Relaxed structures: TiMo2Ge6

In TiMo2Ge6, one Ge atom in 24 (next to 5 Ge, 2 Mo and 3 Ti) was replaced by Al, Si or As. All runs used one cell of 36 atoms, in which the atoms and the lattice relaxed.

TiMo2Ge6 (C222), relaxed in r2SCAN+rVV10:
{"group": "C222", "cell": {"a": 4.88, "b": 8.398, "c": 6.646}, "sites": [["Ge", "4g", 0, 0.3394, 0], ["Ge", "8l", 0.2488, 0.4155, 0.3331], ["Mo", "4k", 0.25, 0.25, 0.6699], ["Ti", "2a", 0, 0, 0]]}

Al substituting for Ge (next to 5 Ge, 2 Mo and 3 Ti) in TiMo2Ge6 (C222), 1 in 24, relaxed in r2SCAN:
36
Lattice="-4.878 0 -6.6637 4.894 0 -6.6755 -4.886 -8.4252 0.0059" pbc="T T T"
Ge -3.641 -7.721 -11.118
Ge -3.658 -4.923 -11.11
Ge -1.187 -3.502 -11.136
Ge -1.214 -0.706 -11.12
Ge -6.107 -7.721 -8.879
Mo -3.664 -6.315 -8.86
Ge -6.09 -4.923 -8.887
Ge -1.203 -4.923 -8.898
Ge -3.641 -3.485 -8.892
Ge 1.211 -3.502 -8.873
Mo -1.209 -2.116 -8.921
Ge -3.628 -0.726 -8.862
Ge 1.238 -0.706 -8.889
Ti -4.854 -8.405 -6.65
Ti -0.016 -8.405 -6.683
Ge -7.321 -7.121 -6.661
Ge -2.435 -7.078 -6.667
Ge -4.888 -5.553 -6.661
Ge 0.018 -5.553 -6.672
Ti -2.435 -4.261 -6.667
Ge -4.824 -2.826 -6.664
Ge -0.046 -2.826 -6.669
Al -2.435 -1.371 -6.667
Ge 2.451 -1.36 -6.673
Mo -6.112 -6.31 -4.456
Mo -1.206 -6.315 -4.473
Mo 1.228 -2.107 -4.475
Ge -1.242 -0.726 -4.471
Ge -3.656 -7.719 -4.422
Ge -3.667 -4.923 -4.436
Ge -1.229 -3.485 -4.441
Mo -3.661 -2.116 -4.413
Ge -6.108 -7.719 -2.236
Mo -3.652 -6.31 -2.201
Mo -1.22 -2.107 -2.194
Ti -2.443 -4.213 0.003

Al substituting for Ge (next to 5 Ge, 2 Mo and 3 Ti) in TiMo2Ge6 (C222), 1 in 24, relaxed in PBEsol:
36
Lattice="-4.845 0 -6.6451 4.8615 0 -6.6573 -4.8533 -8.3754 0.0061" pbc="T T T"
Ge -3.62 -7.676 -11.087
Ge -3.63 -4.89 -11.08
Ge -1.184 -3.484 -11.104
Ge -1.202 -0.699 -11.091
Ge -6.062 -7.676 -8.854
Ge -6.052 -4.89 -8.861
Ge -1.198 -4.892 -8.871
Ge -3.616 -3.469 -8.864
Mo -1.2 -2.103 -8.898
Ge 1.226 -0.699 -8.863
Mo -3.638 -6.278 -8.841
Ge 1.209 -3.484 -8.849
Ge -3.608 -0.718 -8.838
Ti -0.015 -8.355 -6.663
Ge 0.017 -5.532 -6.654
Ge -0.039 -2.802 -6.653
Ge 2.435 -1.363 -6.654
Ti -4.822 -8.355 -6.634
Ge -7.272 -7.066 -6.642
Ge -2.418 -7.026 -6.648
Ge -4.854 -5.532 -6.643
Ti -7.272 -4.19 -6.642
Ti -2.418 -4.234 -6.648
Ge -4.798 -2.802 -6.643
Al -2.418 -1.368 -6.648
Mo -1.199 -6.278 -4.455
Mo 1.221 -2.095 -4.457
Ge -1.229 -0.718 -4.458
Ge -3.635 -7.676 -4.413
Mo -6.07 -6.273 -4.44
Ge -3.639 -4.892 -4.425
Ge -1.221 -3.469 -4.432
Mo -3.637 -2.103 -4.398
Ge -6.063 -7.676 -2.227
Mo -3.628 -6.273 -2.199
Mo -1.212 -2.095 -2.195

Al substituting for Ge (next to 5 Ge, 2 Mo and 3 Ti) in TiMo2Ge6 (C222), 1 in 24, relaxed in HSE06:
36
Lattice="-4.853 0 -6.6405 4.8685 0 -6.652 -4.8607 -8.3898 0.0057" pbc="T T T"
Ge -3.622 -7.683 -11.078
Ge -3.638 -4.906 -11.07
Ge -1.182 -3.484 -11.095
Ge -1.206 -0.709 -11.081
Ge -6.06 -4.906 -8.858
Ge -1.196 -4.904 -8.866
Ge -3.623 -3.465 -8.863
Mo -1.205 -2.108 -8.886
Ge 1.229 -0.709 -8.858
Ge -6.076 -7.683 -8.849
Mo -3.646 -6.287 -8.825
Ge 1.205 -3.484 -8.844
Ge -3.61 -0.726 -8.833
Ti -0.016 -8.371 -6.662
Ti -4.829 -8.371 -6.624
Ge -7.283 -7.092 -6.638
Ge -2.423 -7.056 -6.643
Ge -4.863 -5.525 -6.637
Ge 0.018 -5.525 -6.649
Ti -2.423 -4.247 -6.643
Ti 2.438 -4.193 -6.649
Ge -4.804 -2.825 -6.639
Ge -0.041 -2.825 -6.647
Al -2.423 -1.359 -6.643
Ge 2.438 -1.35 -6.649
Mo -1.2 -6.287 -4.462
Mo 1.22 -2.097 -4.465
Ge -1.235 -0.726 -4.454
Ge -3.637 -7.681 -4.406
Mo -6.081 -6.283 -4.442
Ge -3.649 -4.904 -4.421
Ge -1.222 -3.465 -4.424
Mo -3.64 -2.108 -4.401
Ge -6.077 -7.681 -2.229
Mo -3.633 -6.283 -2.193
Mo -1.212 -2.097 -2.181

Si substituting for Ge (next to 5 Ge, 2 Mo and 3 Ti) in TiMo2Ge6 (C222), 1 in 24, relaxed in r2SCAN:
36
Lattice="-4.8894 0 -6.6491 4.8865 0 -6.647 -4.8879 -8.4149 -0.0011" pbc="T T T"
Ge -3.661 -7.702 -11.079
Ge -3.67 -4.921 -11.085
Ge -1.217 -3.487 -11.081
Ge -1.229 -0.712 -11.082
Ge -6.12 -7.702 -8.867
Ge -6.11 -4.921 -8.862
Ge -1.219 -4.918 -8.86
Ge -3.676 -3.499 -8.864
Ge 1.213 -3.487 -8.863
Ge 1.225 -0.712 -8.862
Mo -3.67 -6.311 -8.841
Mo -1.24 -2.091 -8.814
Ge -3.645 -0.724 -8.836
Ge -4.875 -2.844 -6.658
Ti -0.013 -0.009 -6.65
Ge -7.333 -7.098 -6.65
Ge -2.445 -7.065 -6.649
Ge -4.894 -5.556 -6.647
Ge 0.003 -5.556 -6.65
Ti -2.445 -4.195 -6.649
Ti 2.443 -4.204 -6.647
Ge -0.015 -2.844 -6.64
Ge 2.443 -1.354 -6.647
Si -2.445 -1.342 -6.649
Ti -4.878 -0.009 -6.647
Mo -6.113 -6.309 -4.453
Mo -1.221 -6.311 -4.456
Mo -3.651 -2.091 -4.483
Ge -1.246 -0.724 -4.462
Ge -3.666 -7.711 -4.429
Ge -3.672 -4.918 -4.437
Ge -1.215 -3.499 -4.433
Mo 1.225 -2.102 -4.448
Ge -6.111 -7.711 -2.222
Mo -3.664 -6.309 -2.197
Mo -1.226 -2.102 -2.2

Si substituting for Ge (next to 5 Ge, 2 Mo and 3 Ti) in TiMo2Ge6 (C222), 1 in 24, relaxed in PBEsol:
36
Lattice="-4.8554 0 -6.6323 4.8528 0 -6.6304 -4.8541 -8.364 -0.0009" pbc="T T T"
Ge -3.639 -7.658 -11.053
Ge -3.641 -4.887 -11.058
Ge -1.211 -3.47 -11.054
Ge -1.218 -0.705 -11.055
Ge -6.073 -7.658 -8.843
Mo -3.643 -6.272 -8.825
Ge -6.071 -4.887 -8.838
Ge -1.214 -4.886 -8.837
Ge -3.647 -3.481 -8.841
Ge 1.207 -3.47 -8.84
Mo -1.231 -2.08 -8.799
Ge -3.624 -0.715 -8.814
Ge 1.214 -0.705 -8.839
Ge -7.282 -7.044 -6.633
Ge -2.428 -7.013 -6.632
Ge -4.86 -5.532 -6.631
Ge 0.003 -5.532 -6.633
Ti -2.428 -4.169 -6.632
Ti 2.426 -4.18 -6.631
Ge -4.842 -2.818 -6.64
Ge -0.015 -2.818 -6.624
Ge 2.426 -1.356 -6.631
Si -2.428 -1.346 -6.632
Ti -4.845 -0.008 -6.63
Ti -0.012 -0.008 -6.634
Mo -3.626 -2.08 -4.465
Ge -3.644 -7.668 -4.418
Mo -6.071 -6.271 -4.437
Mo -1.213 -6.272 -4.439
Ge -3.643 -4.886 -4.427
Ge -1.21 -3.481 -4.423
Mo 1.216 -2.09 -4.432
Ge -1.233 -0.715 -4.45
Ge -6.065 -7.668 -2.215
Mo -3.639 -6.271 -2.196
Mo -1.217 -2.09 -2.2

Si substituting for Ge (next to 5 Ge, 2 Mo and 3 Ti) in TiMo2Ge6 (C222), 1 in 24, relaxed in HSE06:
36
Lattice="-4.8661 0 -6.6226 4.8622 0 -6.6197 -4.8641 -8.3806 -0.0014" pbc="T T T"
Ge -3.642 -7.666 -11.035
Ge -3.654 -4.905 -11.04
Ge -1.211 -3.469 -11.037
Ge -1.225 -0.714 -11.039
Ge -6.092 -7.666 -8.831
Ge -1.22 -7.675 -8.832
Mo -3.653 -6.285 -8.801
Ge -6.08 -4.905 -8.826
Ge -1.213 -4.903 -8.823
Ge -3.659 -3.48 -8.828
Ge 1.206 -3.469 -8.826
Mo -1.234 -2.083 -8.774
Ge -3.628 -0.725 -8.801
Ge 1.219 -0.714 -8.825
Ge -7.298 -7.073 -6.623
Ge -2.434 -7.044 -6.622
Ge -4.871 -5.526 -6.621
Ge 0.003 -5.526 -6.623
Ti -2.434 -4.179 -6.622
Ti 2.43 -4.186 -6.62
Ge -4.854 -2.842 -6.63
Ge -0.014 -2.842 -6.613
Si -2.434 -1.327 -6.622
Ge 2.43 -1.341 -6.62
Ti -4.855 -0.01 -6.621
Ti -0.013 -0.01 -6.623
Mo -3.634 -2.083 -4.469
Ge -3.648 -7.675 -4.411
Mo -6.084 -6.283 -4.439
Mo -1.215 -6.285 -4.442
Ge -3.655 -4.903 -4.42
Ge -1.209 -3.48 -4.416
Mo 1.218 -2.094 -4.435
Ge -1.24 -0.725 -4.443
Mo -3.646 -6.283 -2.185
Mo -1.22 -2.094 -2.186

As substituting for Ge (next to 5 Ge, 2 Mo and 3 Ti) in TiMo2Ge6 (C222), 1 in 24, relaxed in r2SCAN:
36
Lattice="-4.9034 0 -6.6693 4.8898 0 -6.6593 -4.8966 -8.4273 -0.005" pbc="T T T"
Ge -3.682 -7.712 -11.11
Ge -3.685 -4.926 -11.114
Ge -1.241 -3.504 -11.1
Ge -1.239 -0.715 -11.108
Ge -6.132 -7.712 -8.893
Ge -1.236 -7.711 -8.869
Mo -3.677 -6.325 -8.874
Ge -6.128 -4.926 -8.888
Ge -1.231 -4.925 -8.882
Ge -3.696 -3.512 -8.888
Ge 1.219 -0.715 -8.884
Mo -1.234 -2.101 -8.848
Ge -2.455 -7.068 -6.667
Ge -7.352 -7.017 -6.672
Ge -4.896 -5.577 -6.67
Ge -0.014 -5.577 -6.663
Ti -7.352 -4.218 -6.672
Ti -2.455 -4.189 -6.667
Ge -4.93 -2.873 -6.668
Ge 0.02 -2.873 -6.665
Ge 2.442 -1.359 -6.662
As -2.455 -1.348 -6.667
Ti -4.88 -0.017 -6.66
Ti -0.03 -0.017 -6.673
Ge -3.675 -7.711 -4.464
Mo -6.118 -6.33 -4.468
Mo -1.233 -6.325 -4.46
Ge -3.679 -4.925 -4.451
Mo -3.677 -2.101 -4.486
Mo 1.214 -2.104 -4.455
Ge -1.214 -3.512 -4.446
Ge -1.218 -0.7 -4.416
Mo -3.682 -6.33 -2.206
Ge -3.669 -3.504 -2.233
Mo -1.221 -2.104 -2.209
Ge 1.211 -0.7 -2.248

As substituting for Ge (next to 5 Ge, 2 Mo and 3 Ti) in TiMo2Ge6 (C222), 1 in 24, relaxed in PBEsol:
36
Lattice="-4.8686 0 -6.6521 4.8543 0 -6.6417 -4.8615 -8.3749 -0.0052" pbc="T T T"
Ge -3.658 -7.668 -11.083
Ge -3.657 -4.893 -11.087
Ge -1.235 -3.485 -11.073
Ge -1.228 -0.707 -11.081
Ge -6.086 -7.668 -8.868
Mo -3.652 -6.286 -8.855
Ge -6.087 -4.893 -8.864
Ge -1.226 -4.89 -8.858
Ge -3.666 -3.493 -8.864
Ge 1.207 -0.707 -8.86
Ge -1.225 -7.666 -8.846
Mo -1.226 -2.089 -8.83
Ge -7.299 -6.969 -6.655
Ge -4.862 -5.55 -6.653
Ti -7.299 -4.191 -6.655
Ge -4.892 -2.846 -6.652
Ti -0.031 -0.017 -6.654
Ge -2.438 -7.015 -6.65
Ge -0.014 -5.55 -6.646
Ti -2.438 -4.161 -6.65
Ge 0.017 -2.846 -6.647
Ge 2.424 -1.358 -6.644
As -2.438 -1.348 -6.65
Ti -4.845 -0.017 -6.645
Ge -3.651 -7.666 -4.453
Mo -6.076 -6.289 -4.452
Mo -3.65 -2.089 -4.469
Mo -1.224 -6.286 -4.444
Ge -3.65 -4.89 -4.441
Ge -1.21 -3.493 -4.435
Mo 1.206 -2.092 -4.44
Ge -1.208 -0.695 -4.408
Mo -3.654 -6.289 -2.205
Ge -3.641 -3.485 -2.226
Mo -1.213 -2.092 -2.207
Ge 1.201 -0.695 -2.239

As substituting for Ge (next to 5 Ge, 2 Mo and 3 Ti) in TiMo2Ge6 (C222), 1 in 24, relaxed in r2SCAN+rVV10:
36
Lattice="-4.8874 0 -6.6553 4.8741 0 -6.6455 -4.8808 -8.3984 -0.0049" pbc="T T T"
Ge -3.669 -7.686 -11.088
Ge -3.674 -4.908 -11.092
Ge -1.236 -3.493 -11.078
Ge -1.235 -0.711 -11.086
Ge -6.113 -7.686 -8.873
Mo -3.665 -6.303 -8.855
Ge -6.107 -4.908 -8.869
Ge -1.226 -4.907 -8.863
Ge -3.684 -3.501 -8.868
Ge 1.215 -0.711 -8.865
Ge -1.232 -7.685 -8.85
Mo -1.23 -2.094 -8.83
Ge -7.328 -6.994 -6.658
Ge -2.447 -7.043 -6.653
Ge -4.88 -5.558 -6.656
Ti -7.328 -4.203 -6.658
Ti -2.447 -4.175 -6.653
Ge -4.914 -2.863 -6.654
Ge 0.02 -2.863 -6.652
As -2.447 -1.343 -6.653
Ti -0.03 -0.017 -6.659
Ge -0.014 -5.558 -6.649
Ge 2.434 -1.354 -6.648
Ti -4.864 -0.017 -6.647
Ge -3.662 -7.685 -4.456
Mo -6.099 -6.308 -4.459
Mo -1.229 -6.303 -4.45
Mo -3.664 -2.094 -4.476
Ge -3.668 -4.907 -4.443
Ge -1.21 -3.501 -4.438
Mo 1.211 -2.097 -4.446
Ge -1.215 -0.697 -4.408
Mo -3.67 -6.308 -2.201
Ge -3.658 -3.493 -2.228
Mo -1.217 -2.097 -2.204
Ge 1.209 -0.697 -2.243

As substituting for Ge (next to 5 Ge, 2 Mo and 3 Ti) in TiMo2Ge6 (C222), 1 in 24, relaxed in HSE06:
36
Lattice="-4.8775 0 -6.6417 4.8647 0 -6.6323 -4.8711 -8.3905 -0.0047" pbc="T T T"
Ge -3.66 -7.673 -11.064
Ge -3.666 -4.908 -11.07
Ge -1.232 -3.483 -11.056
Ge -1.234 -0.717 -11.064
Ge -6.101 -7.673 -8.856
Ge -6.095 -4.908 -8.85
Ge -3.676 -3.491 -8.851
Ge -1.229 -7.673 -8.832
Mo -3.656 -6.297 -8.833
Ge -1.223 -4.909 -8.846
Mo -1.229 -2.091 -8.804
Ge 1.215 -0.717 -8.847
Ge -7.313 -6.996 -6.644
Ge -2.442 -7.046 -6.639
Ge -4.869 -5.545 -6.644
Ge -0.015 -5.545 -6.635
Ti -7.313 -4.197 -6.644
Ti -2.442 -4.172 -6.639
Ge -4.901 -2.867 -6.641
Ge 0.017 -2.867 -6.638
As -2.442 -1.33 -6.639
Ge 2.429 -1.347 -6.635
Ti -4.855 -0.018 -6.63
Ti -0.029 -0.018 -6.649
Mo -6.084 -6.304 -4.456
Mo -3.655 -2.091 -4.475
Ge -3.655 -7.673 -4.447
Mo -1.228 -6.297 -4.445
Ge -3.661 -4.909 -4.432
Ge -1.208 -3.491 -4.428
Mo 1.206 -2.094 -4.443
Ge -1.214 -0.704 -4.399
Mo -3.664 -6.304 -2.19
Ge -3.651 -3.483 -2.223
Mo -1.213 -2.094 -2.194
Ge 1.208 -0.704 -2.238
